Relaxed structures: Fm-3m Pt(111) on R-3m Ba3As2O8(0001)

4 cells of Pt(111) on 1 of Ba3As2O8(0001), with [01-1] along [1-210]; the film is strained by +3.4% and +3.4% in the plane and −3.9% along its normal. The learned potential PET-MAD placed the film on the substrate, for up to three pairs of terminations. DFT then relaxed up to 6 Å on each side of the interface, with the rest of the substrate held and the rest of the film rigid, and the same atoms of each slab alone.

The interface (As6Ba9O24Pt24), relaxed in r2SCAN+rVV10:
63
Lattice="5.7519 0 0 -2.8759 4.9813 0 0 0 46.08" pbc="T T F"
Ba -2.872 4.979 6.557
O 2.861 0.076 6.985
O 4.256 2.444 6.992
O 1.511 2.469 6.995
As 2.876 1.66 7.585
O 2.876 4.978 9.014
Ba 0.002 3.325 9.072
O 2.876 1.651 9.281
As 0 0 10.706
O 0 1.603 11.262
O -1.488 4.18 11.262
O 1.488 4.18 11.262
Ba 2.876 1.66 11.831
Ba 0 3.321 13.477
O 1.388 0.801 14.045
O 4.364 0.801 14.045
O 2.876 3.378 14.045
As 0 0 14.625
O 0 3.321 16.056
Ba 2.876 1.66 16.188
O 0 0 16.32
As 0 3.321 17.75
O -1.388 2.519 18.33
O 1.388 2.519 18.33
O 0 4.924 18.33
Ba 0 0 18.898
Ba 2.876 1.66 20.545
O -0.003 1.72 21.073
O -1.393 4.125 21.122
O 1.386 4.125 21.094
As 0.002 3.316 21.639
O 2.919 1.595 23.181
Ba 5.72 0.042 23.315
O 0.035 3.268 23.322
As 2.87 1.663 24.876
O 2.862 3.269 25.413
O 1.481 0.879 25.452
O 4.24 0.88 25.507
Ba -0.012 3.334 25.777
Pt 4.285 0.847 28.551
Pt 1.404 0.853 28.554
Pt 2.838 3.338 28.56
Pt -0.045 3.344 28.732
Pt -0.039 1.651 30.817
Pt 2.838 1.679 30.778
Pt -1.509 4.19 30.817
Pt 1.423 4.186 30.818
Pt 2.822 0.031 32.943
Pt 1.388 2.515 32.946
Pt 4.257 2.516 32.942
Pt 5.698 0.027 32.97
Pt 1.382 0.858 35.095
Pt 4.258 0.858 35.095
Pt -0.056 3.349 35.095
Pt 2.82 3.349 35.095
Pt -0.057 1.691 37.253
Pt 2.819 1.691 37.253
Pt -1.495 4.181 37.253
Pt 1.381 4.181 37.253
Pt 2.817 0.034 39.447
Pt 5.693 0.034 39.447
Pt 1.379 2.525 39.447
Pt 4.255 2.525 39.447

The strained slab of Fm-3m Pt(111) alone (Pt24), relaxed in r2SCAN+rVV10:
24
Lattice="5.7519 0 0 -2.8759 4.9813 0 0 0 24" pbc="T T F"
Pt 1.41 0.841 6.591
Pt 4.286 0.841 6.591
Pt -0.029 3.332 6.591
Pt 2.848 3.331 6.591
Pt -0.028 1.667 8.788
Pt 2.848 1.667 8.788
Pt -1.466 4.157 8.788
Pt 1.41 4.157 8.788
Pt 2.831 0.014 10.935
Pt 5.707 0.014 10.935
Pt 1.393 2.504 10.935
Pt 4.269 2.504 10.935
Pt 1.39 0.846 13.081
Pt 4.266 0.846 13.081
Pt -0.048 3.336 13.081
Pt 2.828 3.336 13.081
Pt -0.049 1.678 15.239
Pt 2.827 1.678 15.239
Pt -1.487 4.168 15.239
Pt 1.389 4.168 15.239
Pt 2.825 0.021 17.433
Pt 5.701 0.021 17.433
Pt 1.387 2.512 17.433
Pt 4.263 2.512 17.433
